Relaxed structures from a DFT study of Pt at the Σ5 (310)[001] symmetric tilt grain boundary in bcc Mo

They can include metastable forms and reference structures, such as a clean host or a free molecule. Learned potentials proposed many of the starting structures, and made any amorphous part.

A slab (Mo129Pt), relaxed in r2SCAN with the first 15 atoms held:
130
Lattice="7.8769 4.9818 0 -7.8769 4.9818 0 0 0 37.72" pbc="T T F"
Mo -1.161 1.522 17.173
Mo 1.989 1.522 17.173
Mo -2.737 6.504 17.173
Mo 0.414 6.504 17.173
Mo 3.565 6.504 17.173
Mo -4.721 4.457 18.357
Mo -1.57 4.457 18.357
Mo 1.581 4.457 18.357
Mo 4.732 4.457 18.357
Mo 0.005 9.439 18.357
Mo -1.973 1.498 19.564
Mo 1.178 1.498 19.564
Mo -3.548 6.48 19.564
Mo -0.397 6.48 19.564
Mo 2.754 6.48 19.564
Mo 0.323 3.38 6.489
Mo 3.478 3.379 6.488
Mo -2.933 3.45 6.504
Mo -1.146 8.429 6.502
Pt 1.897 8.451 6.508
Mo 1.899 1.5 7.241
Mo -1.265 1.574 7.299
Mo 0.264 6.471 7.334
Mo 3.529 6.473 7.337
Mo -2.819 6.556 7.299
Mo -1.272 4.484 8.234
Mo 1.898 4.477 8.233
Mo 5.065 4.484 8.233
Mo -4.352 4.563 8.297
Mo 0.268 9.545 8.296
Mo 1.899 7.48 9.225
Mo -2.84 2.486 9.292
Mo 0.324 2.508 9.283
Mo 3.473 2.509 9.284
Mo -1.238 7.467 9.293
Mo -5.978 5.493 10.256
Mo -2.813 5.49 10.273
Mo 0.328 5.492 10.264
Mo 3.47 5.493 10.266
Mo 6.612 5.489 10.272
Mo -4.409 3.505 11.266
Mo -1.253 3.507 11.272
Mo 1.902 3.505 11.269
Mo 5.055 3.507 11.271
Mo 0.333 8.486 11.266
Mo 1.895 6.5 12.245
Mo 0.32 1.513 12.262
Mo -4.408 6.496 12.262
Mo -1.254 6.497 12.272
Mo 5.044 6.497 12.271
Mo -5.982 4.503 13.26
Mo -2.832 4.505 13.26
Mo 0.321 4.501 13.258
Mo 3.47 4.501 13.259
Mo 6.622 4.506 13.26
Mo 0.322 7.498 14.247
Mo 3.473 7.499 14.247
Mo -1.253 2.52 14.251
Mo 1.899 2.518 14.252
Mo -2.828 7.501 14.25
Mo 0.328 0.511 15.246
Mo -4.398 5.492 15.247
Mo 1.904 5.494 15.242
Mo -1.246 5.492 15.252
Mo 5.053 5.492 15.252
Mo -2.842 3.519 16.25
Mo 0.31 3.52 16.248
Mo 3.461 3.52 16.249
Mo -1.264 8.501 16.25
Mo 1.886 8.502 16.251
Mo -3.456 3.494 20.467
Mo -0.305 3.493 20.467
Mo 2.845 3.493 20.467
Mo -1.881 8.475 20.467
Mo 1.27 8.476 20.467
Mo -0.319 0.481 21.474
Mo -5.045 5.463 21.474
Mo -1.895 5.463 21.474
Mo 1.256 5.463 21.473
Mo 4.407 5.463 21.474
Mo -1.888 2.494 22.485
Mo 1.263 2.494 22.485
Mo -3.463 7.476 22.485
Mo -0.313 7.476 22.485
Mo 2.838 7.476 22.485
Mo -6.61 4.48 23.461
Mo -3.459 4.48 23.461
Mo -0.308 4.48 23.461
Mo 2.843 4.48 23.461
Mo 5.993 4.48 23.461
Mo -0.309 1.489 24.46
Mo -5.035 6.471 24.46
Mo -1.884 6.471 24.46
Mo 1.266 6.471 24.46
Mo 4.417 6.471 24.46
Mo -5.042 3.487 25.463
Mo -1.891 3.487 25.463
Mo 1.259 3.487 25.463
Mo 4.41 3.487 25.463
Mo -0.316 8.469 25.463
Mo -6.617 5.473 26.452
Mo -3.466 5.473 26.452
Mo -0.315 5.473 26.452
Mo 2.836 5.473 26.452
Mo 5.987 5.473 26.452
Mo -3.461 2.473 27.462
Mo -0.31 2.473 27.462
Mo 2.841 2.473 27.462
Mo -1.886 7.455 27.462
Mo 1.265 7.455 27.462
Mo -5.036 4.469 28.431
Mo -1.885 4.469 28.431
Mo 1.266 4.469 28.431
Mo 4.416 4.469 28.431
Mo -0.31 9.451 28.431
Mo -1.885 1.494 29.477
Mo 1.265 1.494 29.477
Mo -3.461 6.476 29.477
Mo -0.31 6.476 29.477
Mo 2.841 6.476 29.477
Mo -3.466 3.541 30.439
Mo -0.315 3.541 30.438
Mo 2.836 3.541 30.439
Mo -1.89 8.523 30.438
Mo 1.26 8.523 30.439
Mo -0.31 0.397 31.229
Mo -5.036 5.378 31.229
Mo -1.885 5.378 31.229
Mo 1.265 5.379 31.229
Mo 4.416 5.378 31.229

A slab (Mo130Pt), relaxed in r2SCAN with the first 15 atoms held:
131
Lattice="7.8769 4.9818 0 -7.8769 4.9818 0 0 0 37.72" pbc="T T F"
Mo -1.161 1.522 17.173
Mo 1.989 1.522 17.173
Mo -2.737 6.504 17.173
Mo 0.414 6.504 17.173
Mo 3.565 6.504 17.173
Mo -4.721 4.457 18.357
Mo -1.57 4.457 18.357
Mo 1.581 4.457 18.357
Mo 4.732 4.457 18.357
Mo 0.005 9.439 18.357
Mo -1.973 1.498 19.564
Mo 1.178 1.498 19.564
Mo -3.548 6.48 19.564
Mo -0.397 6.48 19.564
Mo 2.754 6.48 19.564
Pt 0.321 0.417 5.621
Mo -1.274 8.36 6.45
Mo 1.924 8.363 6.449
Mo -2.856 3.409 6.487
Mo 0.327 3.403 6.469
Mo 3.507 3.405 6.486
Mo -1.326 1.604 7.243
Mo 1.972 1.604 7.24
Mo 0.323 6.554 7.242
Mo -2.823 6.527 7.305
Mo 3.466 6.527 7.303
Mo -4.403 4.507 8.255
Mo -1.252 4.498 8.252
Mo 1.895 4.497 8.252
Mo 5.047 4.508 8.254
Mo 0.322 9.47 8.269
Mo -2.838 2.503 9.307
Mo 0.324 2.499 9.272
Mo 3.486 2.504 9.308
Mo -1.246 7.483 9.28
Mo 1.895 7.483 9.279
Mo -5.977 5.492 10.245
Mo 0.324 5.487 10.245
Mo 6.625 5.492 10.245
Mo -2.825 5.484 10.274
Mo 3.473 5.485 10.273
Mo -4.399 3.507 11.27
Mo -1.247 3.504 11.272
Mo 1.9 3.504 11.272
Mo 5.052 3.507 11.269
Mo 0.327 8.487 11.264
Mo 0.32 1.515 12.259
Mo -4.405 6.496 12.272
Mo -1.253 6.496 12.263
Mo 1.894 6.497 12.262
Mo 5.045 6.495 12.271
Mo -5.982 4.505 13.256
Mo -2.833 4.503 13.264
Mo 0.32 4.507 13.254
Mo 3.472 4.503 13.265
Mo 6.622 4.505 13.255
Mo -1.252 2.518 14.249
Mo 1.898 2.518 14.249
Mo -2.828 7.501 14.246
Mo 0.323 7.501 14.248
Mo 3.474 7.501 14.247
Mo 0.329 0.51 15.246
Mo -4.398 5.491 15.25
Mo -1.247 5.492 15.248
Mo 1.903 5.492 15.247
Mo 5.055 5.491 15.25
Mo 0.31 3.519 16.247
Mo -1.265 8.502 16.249
Mo 1.885 8.502 16.25
Mo -2.84 3.518 16.252
Mo 3.461 3.518 16.252
Mo -3.455 3.494 20.467
Mo -0.305 3.494 20.467
Mo 2.846 3.494 20.467
Mo -1.88 8.475 20.467
Mo 1.271 8.475 20.467
Mo -0.319 0.481 21.474
Mo -5.045 5.463 21.474
Mo -1.894 5.463 21.474
Mo 1.257 5.463 21.474
Mo 4.408 5.463 21.474
Mo -1.887 2.494 22.485
Mo 1.263 2.494 22.485
Mo -3.463 7.476 22.485
Mo -0.312 7.476 22.485
Mo 2.839 7.476 22.485
Mo -6.609 4.48 23.461
Mo -3.458 4.48 23.462
Mo -0.307 4.48 23.461
Mo 2.843 4.48 23.462
Mo 5.994 4.48 23.461
Mo -0.308 1.489 24.46
Mo -5.034 6.471 24.46
Mo -1.883 6.471 24.46
Mo 1.268 6.471 24.46
Mo 4.418 6.471 24.46
Mo -5.041 3.487 25.463
Mo -1.89 3.487 25.463
Mo 1.261 3.487 25.463
Mo 4.411 3.487 25.463
Mo -0.315 8.469 25.463
Mo -6.616 5.473 26.452
Mo -3.465 5.473 26.452
Mo -0.314 5.473 26.452
Mo 2.837 5.473 26.452
Mo 5.987 5.473 26.452
Mo -3.46 2.473 27.462
Mo -0.309 2.473 27.462
Mo 2.842 2.473 27.462
Mo -1.884 7.455 27.462
Mo 1.266 7.455 27.462
Mo -5.035 4.468 28.431
Mo -1.884 4.468 28.431
Mo 1.267 4.468 28.431
Mo 4.418 4.468 28.431
Mo -0.308 9.45 28.431
Mo -1.884 1.493 29.477
Mo 1.266 1.493 29.477
Mo -3.46 6.475 29.477
Mo -0.309 6.475 29.477
Mo 2.842 6.475 29.477
Mo -3.465 3.541 30.439
Mo -0.314 3.541 30.439
Mo 2.837 3.541 30.438
Mo -1.889 8.523 30.439
Mo 1.262 8.523 30.439
Mo -0.309 0.396 31.229
Mo -5.035 5.378 31.229
Mo -1.885 5.378 31.229
Mo 1.266 5.378 31.229
Mo 4.417 5.378 31.229

A slab (Mo129Pt), relaxed in r2SCAN with the first 15 atoms held:
130
Lattice="7.8769 4.9818 0 -7.8769 4.9818 0 0 0 37.72" pbc="T T F"
Mo -1.161 1.522 17.173
Mo 1.989 1.522 17.173
Mo -2.737 6.504 17.173
Mo 0.414 6.504 17.173
Mo 3.565 6.504 17.173
Mo -4.721 4.457 18.357
Mo -1.57 4.457 18.357
Mo 1.581 4.457 18.357
Mo 4.732 4.457 18.357
Mo 0.005 9.439 18.357
Mo -1.973 1.498 19.564
Mo 1.178 1.498 19.564
Mo -3.548 6.48 19.564
Mo -0.397 6.48 19.564
Mo 2.754 6.48 19.564
Mo -2.823 3.408 6.493
Mo 0.328 3.408 6.493
Mo 3.479 3.408 6.493
Mo -1.247 8.389 6.493
Mo 1.904 8.389 6.493
Mo -1.251 1.571 7.282
Mo 1.9 1.571 7.282
Mo -2.826 6.553 7.282
Mo 0.325 6.553 7.282
Mo 3.476 6.553 7.282
Mo -4.403 4.505 8.246
Mo -1.252 4.505 8.246
Mo 1.899 4.505 8.246
Mo 5.05 4.505 8.246
Mo 0.324 9.487 8.246
Mo -2.824 2.499 9.29
Mo 0.326 2.499 9.29
Mo 3.477 2.499 9.29
Mo -1.249 7.481 9.29
Mo 1.902 7.481 9.29
Mo -5.976 5.487 10.257
Mo -2.826 5.487 10.257
Mo 0.325 5.487 10.257
Mo 3.476 5.487 10.257
Mo 6.627 5.487 10.257
Mo -4.399 3.505 11.27
Mo -1.248 3.505 11.27
Mo 1.903 3.505 11.27
Mo 5.054 3.505 11.27
Mo 0.328 8.487 11.27
Mo 0.321 1.515 12.265
Mo -4.405 6.497 12.265
Mo -1.254 6.497 12.265
Mo 1.896 6.497 12.265
Mo 5.047 6.497 12.265
Mo -5.981 4.506 13.257
Mo -2.83 4.506 13.257
Mo 0.321 4.506 13.257
Mo 3.471 4.506 13.258
Mo 6.622 4.506 13.257
Mo -1.252 2.519 14.249
Mo 1.899 2.52 14.249
Mo -2.828 7.501 14.249
Mo 0.323 7.501 14.248
Mo 3.474 7.502 14.249
Mo 0.328 0.511 15.247
Mo -4.398 5.493 15.247
Mo -1.248 5.493 15.247
Mo 1.904 5.493 15.246
Mo 5.054 5.493 15.247
Mo -2.84 3.52 16.249
Mo 0.31 3.52 16.249
Mo 3.461 3.52 16.249
Mo -1.265 8.502 16.249
Mo 1.886 8.501 16.249
Mo -3.456 3.493 20.468
Mo -0.306 3.493 20.467
Mo 2.846 3.493 20.469
Mo -1.882 8.473 20.465
Mo 1.268 8.474 20.469
Mo -0.321 0.479 21.476
Mo -5.046 5.46 21.471
Mo -1.895 5.463 21.479
Mo 1.256 5.46 21.471
Mo 4.407 5.461 21.476
Mo -1.888 2.491 22.483
Mo 1.263 2.491 22.481
Mo -3.462 7.474 22.486
Mo -0.313 7.473 22.486
Mo 2.837 7.474 22.481
Mo -6.609 4.477 23.461
Mo -3.457 4.475 23.464
Mo -0.311 4.475 23.464
Mo 2.84 4.477 23.462
Mo 5.993 4.474 23.456
Mo -0.313 1.484 24.463
Mo -5.034 6.465 24.452
Mo -1.885 6.47 24.479
Mo 1.264 6.466 24.451
Mo 4.42 6.464 24.463
Mo -5.046 3.481 25.452
Mo -1.892 3.482 25.454
Mo 1.263 3.482 25.452
Mo 4.413 3.482 25.471
Mo -0.32 8.464 25.471
Mo -6.606 5.477 26.444
Mo 2.824 5.477 26.444
Mo -3.462 5.471 26.461
Mo -0.319 5.471 26.461
Mo 5.986 5.467 26.454
Mo 2.855 2.471 27.441
Mo 1.25 7.454 27.442
Mo -3.464 2.475 27.456
Mo -0.309 2.476 27.455
Mo -1.886 7.468 27.496
Mo -5.056 4.438 28.42
Mo -1.885 4.448 28.433
Mo 1.285 4.437 28.42
Mo 4.378 4.474 28.43
Mo -0.274 9.456 28.431
Mo -1.886 1.442 29.477
Mo 1.286 1.508 29.459
Mo -3.472 6.413 29.498
Mo -0.301 6.415 29.498
Mo 2.817 6.49 29.459
Mo 2.888 3.539 30.408
Pt -1.889 8.494 30.401
Mo 1.208 8.523 30.411
Mo -3.46 3.496 30.455
Mo -0.32 3.498 30.456
Mo -0.19 0.645 31.228
Mo -5.05 5.344 31.217
Mo 1.278 5.344 31.216
Mo -1.887 5.433 31.22
Mo 4.295 5.63 31.227
